Relaxed structures: P4/nmm NaMgAs(101) on P212121 As2O5(100)

2 cells of NaMgAs(101) on 1 of As2O5(100), with [10-1] along [010]; the film is strained by +1.9% and −0.9% in the plane and −0.5% along its normal. The learned potential PET-MAD placed the film on the substrate, for up to three pairs of terminations. DFT then relaxed up to 6 Å on each side of the interface, with the rest of the substrate held and the rest of the film rigid, and the same atoms of each slab alone.

The interface (52 As, 20 Mg, 20 Na and 80 O atoms), relaxed in r2SCAN+rVV10:
172
Lattice="8.477 0 0 0 8.6553 0 0 0 50.4" pbc="T T F"
O 7.46 2.212 6.569
O 1.593 1.236 7.464
O 4.351 1.168 7.516
O 1.888 8.498 7.664
As 8.322 1.661 7.804
As 5.561 5.019 7.836
O 4.284 3.909 8.432
O 8.014 0.108 8.53
As 4.475 2.191 8.741
O 4.971 6.494 8.79
O 6.882 4.634 8.912
O 0.086 2.736 9.137
As 1.028 7.979 9.163
O 6.08 2.087 9.403
O 2.28 6.628 9.417
O 8.324 6.819 9.748
O 3.3 2.152 10.024
As 3.882 6.777 10.039
As 7.144 3.337 10.127
O 1.429 0.397 10.407
O 4.11 8.427 10.386
O 8.43 4.377 11.002
O 5.777 3.91 11.172
As 2.971 0.901 11.276
As 8.202 6.02 11.255
O 7.524 2.022 11.354
O 4.021 5.786 11.397
O 6.591 6.431 11.612
O 1.916 2.174 12.081
O 4.447 1.439 12.195
O 0.958 6.446 12.298
As 5.522 5.154 12.411
As 0.282 1.867 12.473
O 2.687 8.304 12.551
O 0.039 0.206 12.753
O 4.277 4.122 13.236
O 6.922 4.696 13.445
As 4.519 2.456 13.535
O 5.162 6.545 13.621
As 1.291 7.803 13.564
O 0.182 2.88 13.805
O 6.151 2.177 13.955
O 2.326 6.505 14.352
O 8.294 7.207 14.502
O 3.315 2.217 14.686
As 7.186 3.476 14.743
As 3.958 6.784 14.772
O 1.555 0.368 14.862
O 4.2 8.449 15.07
O 8.438 4.534 15.554
O 5.794 3.959 15.763
As 2.948 0.852 15.881
O 7.553 2.111 15.939
As 8.197 6.199 15.853
O 4.056 5.776 16.123
O 6.565 6.478 16.273
O 1.912 2.151 16.669
O 4.421 1.448 16.819
O 0.924 6.438 17.003
As 0.28 1.872 17.089
As 5.529 5.18 17.061
O 2.683 8.287 17.179
O 0.039 0.206 17.388
O 4.277 4.122 17.872
O 6.922 4.696 18.08
As 4.519 2.456 18.17
As 1.291 7.803 18.199
O 5.162 6.545 18.256
O 0.182 2.88 18.44
O 6.151 2.177 18.59
O 2.326 6.505 18.987
O 8.294 7.207 19.137
O 3.315 2.217 19.321
As 7.186 3.476 19.378
As 3.958 6.784 19.407
O 1.555 0.368 19.497
O 4.2 8.449 19.706
O 8.414 4.54 20.229
O 5.821 3.938 20.364
As 2.927 0.812 20.519
O 7.549 2.05 20.547
As 8.175 6.216 20.482
O 4.088 5.832 20.793
O 6.593 6.598 20.862
O 1.859 2.101 21.357
O 4.287 1.325 21.64
As 0.233 1.784 21.699
As 5.571 5.228 21.702
O 2.574 8.171 21.708
O 0.797 6.354 21.761
O 8.416 0.16 22.108
O 3.977 3.995 22.547
As 4.343 2.446 22.9
As 1.275 7.733 22.851
O 8.46 2.974 22.953
O 5.184 6.957 23.128
O 5.987 1.95 23.332
O 2.4 6.586 23.693
O 1.614 0.517 23.906
O 8.428 7.135 24.036
As 7.161 2.981 24.147
As 4.005 6.904 24.244
O 3.546 2.279 24.444
O 6.402 4.38 24.491
O 4.025 8.501 24.993
As 2.607 0.912 25.28
O 7.734 2.128 25.459
O 4.153 5.961 25.616
As 0.262 6.465 25.591
O 0.52 4.822 25.671
Na 4.562 3.873 25.836
Na 6.282 0.244 26.219
O 1.61 7.316 26.284
O 7.585 7.05 26.678
Mg 0.275 3.25 26.81
Mg 3.206 6.598 27.205
Mg 0.581 8.014 27.878
As 3.759 0.102 28.482
As 2.675 4.404 28.536
As 7.995 1.558 28.62
Mg 2.005 1.891 29.215
As 0.923 5.857 29.63
Na 5.764 6.646 29.65
Na 5.514 1.856 29.853
Na 8.152 3.586 30.737
Mg 3.267 8.393 31.005
Na 8.415 8.602 31.036
Mg 3.13 4.135 31.128
As 1.933 1.928 32.006
As 1.816 6.326 31.967
As 5.623 4.11 32.144
As 5.715 8.403 32.232
Mg 4.359 1.929 33.007
Mg 4.359 6.256 33.007
Na 7.778 1.932 33.496
Na 7.778 6.259 33.496
Na 2.106 4.081 34.354
Na 2.106 8.409 34.354
Mg 5.529 4.094 34.849
Mg 5.529 8.422 34.849
As 4.21 1.934 35.677
As 4.21 6.262 35.677
As 8.01 4.09 35.877
As 8.01 8.418 35.877
Mg 6.692 1.929 36.705
Mg 6.692 6.256 36.705
Na 1.634 1.932 37.194
Na 1.634 6.259 37.194
Na 4.439 4.081 38.052
Na 4.439 8.409 38.052
Mg 7.862 4.094 38.547
Mg 7.862 8.422 38.547
As 6.543 1.934 39.376
As 6.543 6.262 39.376
As 1.871 4.097 39.545
As 1.871 8.425 39.545
Mg 0.572 1.933 40.386
Mg 0.572 6.261 40.386
Na 3.927 1.936 40.821
Na 3.927 6.263 40.821
Na 6.752 4.095 41.675
Na 6.752 8.422 41.675
Mg 1.678 4.096 42.255
Mg 1.678 8.424 42.255
As 0.404 1.933 43.033
As 0.404 6.261 43.033
As 4.196 4.097 43.393
As 4.196 8.424 43.393
Mg 2.874 1.935 43.979
Mg 2.874 6.262 43.979
Na 6.178 1.933 44.182
Na 6.178 6.261 44.182

The strained slab of P4/nmm NaMgAs(101) alone (20 As, 20 Mg and 20 Na atoms), relaxed in r2SCAN+rVV10:
60
Lattice="8.477 0 0 0 8.6553 0 0 0 30.24" pbc="T T F"
Na 5.933 3.762 6.709
Na 5.928 8.087 6.714
Mg 0.757 3.762 6.924
Mg 0.755 8.089 6.924
As 7.914 1.596 7.503
As 7.914 5.925 7.503
As 3.232 3.762 7.867
As 3.229 8.087 7.867
Mg 1.954 1.597 8.643
Mg 1.952 5.924 8.644
Na 5.369 1.607 9.224
Na 5.364 5.916 9.221
Na 8.201 3.776 10.103
Na 8.199 8.101 10.101
Mg 3.067 3.761 10.514
Mg 3.068 8.089 10.512
As 1.766 1.596 11.358
As 1.765 5.926 11.357
As 5.569 3.761 11.524
As 5.569 8.089 11.524
Mg 4.254 1.597 12.357
Mg 4.254 5.924 12.357
Na 7.673 1.6 12.846
Na 7.673 5.927 12.846
Na 2.002 3.749 13.704
Na 2.002 8.077 13.704
Mg 5.424 3.762 14.199
Mg 5.424 8.09 14.199
As 4.106 1.602 15.027
As 4.106 5.93 15.027
As 7.905 3.758 15.227
As 7.905 8.086 15.227
Mg 6.587 1.597 16.055
Mg 6.587 5.924 16.055
Na 1.529 1.6 16.544
Na 1.529 5.927 16.544
Na 4.335 3.749 17.402
Na 4.335 8.077 17.402
Mg 7.757 3.762 17.897
Mg 7.757 8.09 17.897
As 6.439 1.602 18.725
As 6.439 5.93 18.725
As 1.767 3.765 18.895
As 1.767 8.092 18.895
Mg 0.468 1.601 19.736
Mg 0.468 5.928 19.736
Na 3.823 1.604 20.171
Na 3.823 5.931 20.171
Na 6.647 3.762 21.024
Na 6.647 8.09 21.024
Mg 1.573 3.764 21.605
Mg 1.573 8.092 21.605
As 0.299 1.601 22.383
As 0.299 5.929 22.383
As 4.092 3.765 22.743
As 4.092 8.092 22.743
Mg 2.769 1.603 23.329
Mg 2.769 5.93 23.329
Na 6.074 1.601 23.531
Na 6.074 5.929 23.531

The interface (52 As, 20 Mg, 20 Na and 80 O atoms), relaxed in r2SCAN+rVV10:
172
Lattice="8.477 0 0 0 8.6553 0 0 0 51.84" pbc="T T F"
O 8.243 7.532 6.746
As 7.152 3.604 7.072
O 8.374 4.795 7.579
O 7.863 2.22 8.019
As 8.109 6.497 7.955
O 5.812 4.053 8.159
O 6.463 6.48 8.571
O 4.455 1.481 8.974
O 2.019 0.059 9.138
O 1.855 1.462 9.283
O 0.737 6.538 9.277
As 0.133 1.795 9.482
As 5.693 5.181 9.526
O 8.089 0.258 9.941
O 4.339 4.175 10.146
As 4.524 2.396 10.287
O 4.891 6.612 10.283
As 1.076 7.853 10.49
O 6.987 4.863 10.577
O 0.18 3.012 10.65
O 6.204 2.307 10.803
O 2.277 6.564 11.123
O 8.23 7.183 11.508
O 3.416 2.224 11.589
As 3.874 6.798 11.633
As 7.193 3.47 11.735
O 1.51 0.391 11.786
O 4.178 8.437 11.943
O 8.459 4.493 12.573
O 5.804 3.92 12.749
As 2.953 0.875 12.764
O 7.585 2.065 12.829
As 8.188 6.153 12.828
O 4.058 5.778 12.953
O 6.565 6.478 13.195
O 1.912 2.151 13.593
O 4.421 1.448 13.742
O 0.924 6.438 13.926
As 0.28 1.872 14.012
As 5.529 5.18 13.984
O 2.683 8.287 14.102
O 0.039 0.206 14.311
O 4.277 4.122 14.794
O 6.922 4.696 15.003
As 4.519 2.456 15.093
As 1.291 7.803 15.122
O 5.162 6.545 15.179
O 0.182 2.88 15.363
O 6.151 2.177 15.513
O 2.326 6.505 15.91
O 8.294 7.207 16.06
O 3.315 2.217 16.244
As 7.186 3.476 16.301
As 3.958 6.784 16.33
O 1.555 0.368 16.42
O 4.2 8.449 16.629
O 8.438 4.534 17.112
O 5.794 3.959 17.321
As 2.948 0.852 17.439
As 8.197 6.199 17.411
O 7.553 2.111 17.497
O 4.056 5.776 17.681
O 6.565 6.478 17.831
O 1.912 2.151 18.228
O 4.421 1.448 18.378
As 0.28 1.872 18.648
As 5.529 5.18 18.619
O 0.924 6.438 18.561
O 2.683 8.287 18.737
O 0.039 0.206 18.946
O 4.277 4.122 19.43
O 6.922 4.696 19.639
As 4.519 2.456 19.728
O 5.162 6.545 19.814
As 1.291 7.803 19.757
O 0.182 2.88 19.998
O 6.151 2.177 20.148
O 2.322 6.531 20.548
O 8.301 7.258 20.746
O 1.605 0.379 21.035
O 3.408 2.228 20.964
As 7.156 3.459 20.951
As 3.96 6.773 20.964
O 4.231 8.424 21.363
O 8.368 4.578 21.741
O 5.691 3.924 21.849
As 7.962 6.204 21.996
As 2.965 0.873 22.092
O 7.555 2.159 22.182
O 3.932 5.657 22.228
O 6.343 6.492 22.29
O 1.888 2.098 22.857
As 5.405 5.084 23.192
O 4.385 1.4 23.293
O 0.003 0.154 23.443
As 0.247 1.89 23.374
O 0.43 6.36 23.427
O 2.646 8.193 23.363
O 3.954 4.049 24.02
O 6.63 4.676 24.21
As 1.214 7.735 24.168
O 4.916 6.646 24.282
As 4.195 2.471 24.615
O 0.127 2.565 24.83
O 2.111 6.292 25.025
As 3.733 6.524 25.426
O 2.775 1.887 25.459
O 1.077 8.428 25.784
O 5.279 2.557 25.891
Na 7.323 3.749 26.003
O 3.829 8.065 26.306
As 2.457 0.655 26.731
O 4.15 5.493 26.679
Mg 4.668 3.722 27.448
Na 0.359 6.854 27.541
Mg 4.665 6.937 28.012
As 6.576 5.245 29.104
As 6.704 7.919 29.116
As 3.294 2.559 29.302
As 2.587 6.97 29.522
Mg 4.337 0.295 30.162
Mg 4.152 4.897 30.236
Na 0.614 0.271 30.616
Na 0.669 4.855 30.564
Na 6.279 2.78 31.628
Na 6.337 6.876 31.831
Mg 3.021 2.597 31.977
Mg 2.937 6.985 32.101
As 4.327 0.466 32.897
As 4.292 4.8 32.911
As 0.509 2.627 33.009
As 0.483 6.954 33.14
Mg 1.815 0.466 33.919
Mg 1.815 4.793 33.919
Na 6.873 0.469 34.408
Na 6.873 4.796 34.408
Na 4.067 2.618 35.266
Na 4.067 6.946 35.266
Mg 0.645 2.631 35.761
Mg 0.645 6.959 35.761
As 1.963 0.471 36.589
As 1.963 4.799 36.589
As 6.641 2.627 36.789
As 6.641 6.955 36.789
Mg 7.959 0.466 37.617
Mg 7.959 4.793 37.617
Na 4.54 0.469 38.106
Na 4.54 4.796 38.106
Na 1.734 2.618 38.964
Na 1.734 6.946 38.964
Mg 6.789 2.631 39.459
Mg 6.789 6.959 39.459
As 8.107 0.471 40.287
As 8.107 4.799 40.287
As 4.302 2.634 40.457
As 4.302 6.962 40.457
Mg 5.601 0.47 41.298
Mg 5.601 4.798 41.298
Na 2.246 0.473 41.733
Na 2.246 4.8 41.733
Na 7.899 2.631 42.586
Na 7.899 6.959 42.586
Mg 4.496 2.633 43.167
Mg 4.496 6.961 43.167
As 5.77 0.47 43.944
As 5.77 4.798 43.944
As 1.977 2.634 44.305
As 1.977 6.961 44.305
Mg 3.3 0.472 44.891
Mg 3.3 4.799 44.891
Na 8.472 0.471 45.093
Na 8.472 4.798 45.093
